Relaxed surfaces of Zr4AlN3 (P63/mmc)

Miller indices refer to the conventional cell with roughly a = 3.2 Å, c = 24.7 Å. A slab's termination, or an adsorbate's site, needn't be the most stable one. Unless it was free, the lattice is the bulk crystal's, which may come from another functional.

A (10-10) slab (8 Al, 24 N and 32 Zr atoms), relaxed in r2SCAN:
64
Lattice="3.2381 0 0 0 25.0464 0 0 0 30.891" pbc="T T F"
Al 0 18.785 7.961
Zr 1.619 16.41 8.625
Zr 1.619 21.16 8.625
N 0 15.087 9.378
N 0 22.483 9.378
Zr 1.619 13.936 10.437
Al 1.619 18.785 10.385
Zr 1.619 23.633 10.437
N 0 12.539 11.282
Zr 0 16.502 11.29
Zr 0 21.068 11.29
N 0 25.03 11.282
N 1.619 15.176 12.21
N 1.619 22.393 12.21
Zr 1.619 1.234 12.271
Zr 1.619 11.289 12.271
N 0 2.621 13.011
N 0 9.902 13.011
Al 0 18.785 13.133
Zr 0 13.941 13.198
Zr 0 23.629 13.198
N 1.619 0.013 14.008
Zr 1.619 3.866 13.972
Zr 1.619 8.658 13.972
N 1.619 12.51 14.008
Zr 1.619 16.479 14.084
Zr 1.619 21.09 14.084
Al 0 6.262 14.91
Zr 0 1.357 15
Zr 0 11.166 15
N 0 15.233 15.072
N 0 22.336 15.072
N 1.619 2.71 15.819
N 1.619 9.813 15.819
Zr 1.619 13.88 15.891
Zr 1.619 23.689 15.891
Al 1.619 18.785 15.981
Zr 0 3.956 16.807
Zr 0 8.567 16.807
N 0 12.537 16.883
Zr 0 16.389 16.919
Zr 0 21.181 16.919
N 0 25.033 16.883
Zr 1.619 1.418 17.693
Zr 1.619 11.105 17.693
Al 1.619 6.262 17.758
N 1.619 15.144 17.88
N 1.619 22.425 17.88
Zr 0 13.757 18.62
Zr 0 23.812 18.62
N 0 2.653 18.681
N 0 9.87 18.681
N 1.619 0.016 19.609
Zr 1.619 3.978 19.601
Zr 1.619 8.545 19.601
N 1.619 12.507 19.609
Zr 0 1.413 20.454
Al 0 6.262 20.506
Zr 0 11.11 20.454
N 1.619 2.564 21.513
N 1.619 9.959 21.513
Zr 0 3.887 22.266
Zr 0 8.637 22.266
Al 1.619 6.262 22.93

A (10-11) slab (8 Al, 24 N and 32 Zr atoms), relaxed in r2SCAN with the first 42 atoms held:
64
Lattice="3.2381 0 0 1.6191 25.2029 0 0 0 30.9982" pbc="T T F"
Zr 1.619 0.633 11.806
Al 1.619 18.148 11.886
N 3.238 11.821 12.118
Zr 1.619 23.01 12.431
Zr 3.238 15.734 12.557
N 3.238 1.789 12.876
Zr 1.619 10.356 12.895
Zr 3.238 20.354 13.074
N 1.619 14.338 13.341
N 3.238 24.267 13.512
N 3.238 8.992 13.683
Zr 1.619 2.977 13.95
Zr 3.238 12.974 14.129
N 1.619 21.542 14.147
Zr 1.619 7.597 14.467
Zr 3.238 0.321 14.593
Al 3.238 17.836 14.673
N 1.619 11.509 14.905
Al 3.238 5.183 15.138
Zr 3.238 22.698 15.217
Zr 1.619 15.422 15.343
N 1.619 1.477 15.663
Zr 3.238 10.044 15.682
Zr 1.619 20.042 15.861
N 3.238 14.026 16.128
N 1.619 23.955 16.299
N 1.619 8.68 16.47
Zr 3.238 2.665 16.737
Zr 1.619 12.662 16.916
N 3.238 21.23 16.934
Zr 3.238 7.285 17.254
Zr 1.619 0.009 17.38
Al 1.619 17.524 17.46
N 3.238 11.197 17.692
Al 1.619 4.871 17.924
Zr 1.619 22.386 18.004
Zr 3.238 15.11 18.13
N 3.238 1.165 18.45
Zr 1.619 9.732 18.469
N 1.619 13.714 18.915
N 3.238 23.643 19.086
N 3.238 8.368 19.257
Zr 3.238 21.104 7.735
N 1.619 22.292 8.541
Al 3.238 18.349 9.34
Zr 3.238 23.349 9.734
Zr 1.619 15.953 9.886
Zr 1.619 20.678 10.288
N 3.238 14.559 10.496
N 1.619 24.675 10.716
Zr 1.619 13.293 11.425
N 3.238 21.889 11.357
Zr 1.619 2.377 19.51
Zr 3.238 12.274 19.574
Zr 1.619 6.964 20.025
Zr 1.619 24.927 20.081
N 1.619 10.935 20.467
Al 3.238 4.574 20.644
Zr 3.238 9.437 21.162
N 1.619 0.769 21.264
Zr 3.238 2.003 22.147
N 1.619 8.164 22.086
Zr 3.238 6.762 22.676
Al 1.619 4.313 23.043

A (10-12) slab (8 Al, 24 N and 32 Zr atoms), relaxed in r2SCAN:
64
Lattice="3.2381 0 0 0 25.6667 0 0 0 30.4033" pbc="T T F"
Zr 0 20.519 7.79
N 1.619 21.618 8.702
Al 0 17.717 9.099
Zr 1.619 15.321 9.372
N 0 13.869 9.829
Zr 0 22.531 10
Zr 1.619 19.88 10.317
Zr 1.619 12.515 10.592
N 0 10.969 11.12
N 1.619 23.717 11.11
N 0 20.964 11.508
Al 1.619 17.271 11.618
Zr 1.619 9.534 11.828
Zr 0 14.851 12.004
N 0 8.033 12.26
Zr 0 24.733 12.317
N 1.619 13.341 12.57
Zr 1.619 21.964 12.709
Zr 1.619 6.643 12.976
Zr 0 19.284 13.095
Zr 0 11.923 13.286
N 1.619 0.227 13.353
Al 0 4.139 13.499
N 1.619 10.371 13.781
N 0 23.21 13.769
N 1.619 20.32 14.311
Zr 0 1.337 14.466
Zr 0 8.865 14.481
Al 0 16.686 14.463
Zr 1.619 14.188 14.667
N 1.619 7.38 15.017
Zr 1.619 24.295 15.037
N 0 12.772 15.387
Zr 0 21.523 15.366
Zr 0 5.964 15.736
Al 1.619 3.466 15.94
Zr 1.619 11.287 15.923
Zr 1.619 18.815 15.937
N 0 25.498 16.093
N 0 9.781 16.622
N 1.619 22.609 16.634
Al 1.619 16.013 16.904
Zr 1.619 8.229 17.118
N 0 19.925 17.051
Zr 1.619 0.868 17.308
Zr 0 13.509 17.428
Zr 0 23.854 17.694
N 0 6.811 17.834
N 1.619 12.118 18.143
Zr 1.619 21.085 18.086
Zr 1.619 5.3 18.399
Zr 0 10.617 18.575
Al 0 2.88 18.785
N 1.619 24.854 18.895
N 1.619 9.183 19.284
N 0 22.101 19.294
Zr 0 7.637 19.812
Zr 0 0.271 20.087
Zr 1.619 23.287 20.404
N 1.619 6.283 20.575
Zr 0 4.831 21.032
Al 1.619 2.434 21.305
N 0 24.2 21.701
Zr 1.619 25.299 22.613

A (20-23) slab (16 Al, 48 N and 64 Zr atoms), relaxed in r2SCAN with the first 74 atoms held:
128
Lattice="3.2381 0 0 1.6191 50.7943 0 0 0 30.0561" pbc="T T F"
Al 1.619 17.751 11.724
N 3.238 1.362 11.815
Zr 3.238 25.432 12.066
Zr 1.619 9.916 12.304
Zr 3.238 15.304 12.261
Zr 1.619 32.703 12.34
Zr 3.238 38.092 12.297
N 3.238 49.401 12.3
Zr 1.619 22.576 12.535
N 1.619 46.645 12.785
Al 3.238 30.256 12.877
Zr 1.619 2.489 12.953
N 3.238 8.511 13.016
N 1.619 13.867 12.968
Zr 3.238 19.889 13.031
N 1.619 36.586 12.992
Al 3.238 42.916 13.107
N 1.619 26.527 13.198
Zr 1.619 50.597 13.449
Zr 1.619 40.469 13.644
Zr 1.619 7.074 13.723
Zr 3.238 12.462 13.68
N 3.238 23.772 13.683
Zr 3.238 35.081 13.687
Zr 3.238 47.741 13.917
N 1.619 21.016 14.168
Al 3.238 4.627 14.259
Zr 3.238 27.654 14.335
N 1.619 10.957 14.375
N 1.619 33.676 14.399
N 3.238 39.032 14.351
Zr 1.619 45.054 14.414
Al 3.238 17.287 14.49
N 1.619 0.898 14.581
Zr 1.619 24.967 14.832
Zr 1.619 14.84 15.027
Zr 3.238 9.451 15.07
Zr 3.238 32.239 15.105
Zr 1.619 37.627 15.062
N 1.619 48.936 15.066
Zr 3.238 22.111 15.3
Al 1.619 29.792 15.642
N 3.238 46.181 15.551
Zr 3.238 2.025 15.718
N 3.238 13.403 15.733
N 1.619 8.046 15.782
Zr 1.619 19.424 15.797
N 3.238 36.122 15.757
Al 1.619 42.452 15.873
N 3.238 26.063 15.964
Zr 3.238 50.132 16.215
Zr 1.619 11.998 16.445
N 1.619 23.307 16.449
Zr 3.238 40.005 16.41
Zr 3.238 6.61 16.488
Zr 1.619 34.616 16.452
Zr 1.619 47.276 16.683
N 3.238 20.551 16.934
Al 1.619 4.162 17.025
N 3.238 10.492 17.14
Zr 1.619 27.19 17.101
N 1.619 38.568 17.116
N 3.238 33.211 17.164
Zr 3.238 44.589 17.179
N 3.238 0.433 17.347
Al 1.619 16.822 17.255
Zr 3.238 24.503 17.597
Zr 1.619 8.987 17.835
Zr 3.238 14.375 17.792
Zr 3.238 37.163 17.828
N 3.238 48.472 17.832
Zr 1.619 31.774 17.871
Zr 1.619 21.647 18.066
N 1.619 45.716 18.317
Zr 3.238 20.688 7.742
Al 3.238 43.674 8.006
Zr 1.619 41.244 8.25
N 3.238 24.842 8.481
N 1.619 21.863 8.551
N 3.238 39.82 8.771
Zr 1.619 45.896 9.013
Al 3.238 18.045 9.264
Zr 1.619 25.77 9.326
Zr 1.619 15.631 9.614
Zr 3.238 23.058 9.593
Zr 1.619 38.506 9.623
N 1.619 49.954 9.866
N 3.238 47.034 9.971
N 3.238 14.208 10.153
N 3.238 36.987 10.24
Zr 1.619 20.319 10.316
Al 1.619 43.332 10.422
N 3.238 27.076 10.461
Zr 1.619 0.105 10.708
N 1.619 24.262 10.886
Zr 3.238 40.924 10.889
Zr 1.619 12.891 11.003
Zr 1.619 35.592 11.047
Zr 1.619 48.198 11.001
N 3.238 21.525 11.392
N 3.238 11.333 11.576
Zr 1.619 28.077 11.585
N 3.238 34.104 11.561
N 1.619 39.475 11.571
Zr 3.238 45.453 11.693
Al 3.238 29.341 18.335
Zr 1.619 1.602 18.469
N 3.238 7.601 18.562
N 1.619 12.978 18.579
N 1.619 35.745 18.563
N 1.619 25.564 18.772
Zr 1.619 49.707 19.028
Zr 3.238 11.487 19.084
Zr 3.238 34.189 19.128
Zr 1.619 6.148 19.242
Zr 3.238 46.856 19.274
Al 3.238 3.732 19.72
Zr 3.238 26.709 19.734
N 1.619 10.083 19.892
N 1.619 32.863 19.984
N 3.238 50.766 20.169
Zr 3.238 8.563 20.513
Zr 3.238 31.436 20.502
Al 1.619 28.976 20.727
Zr 3.238 1.13 21.123
N 1.619 7.245 21.364
Zr 3.238 5.816 21.881
Al 1.619 3.374 22.13
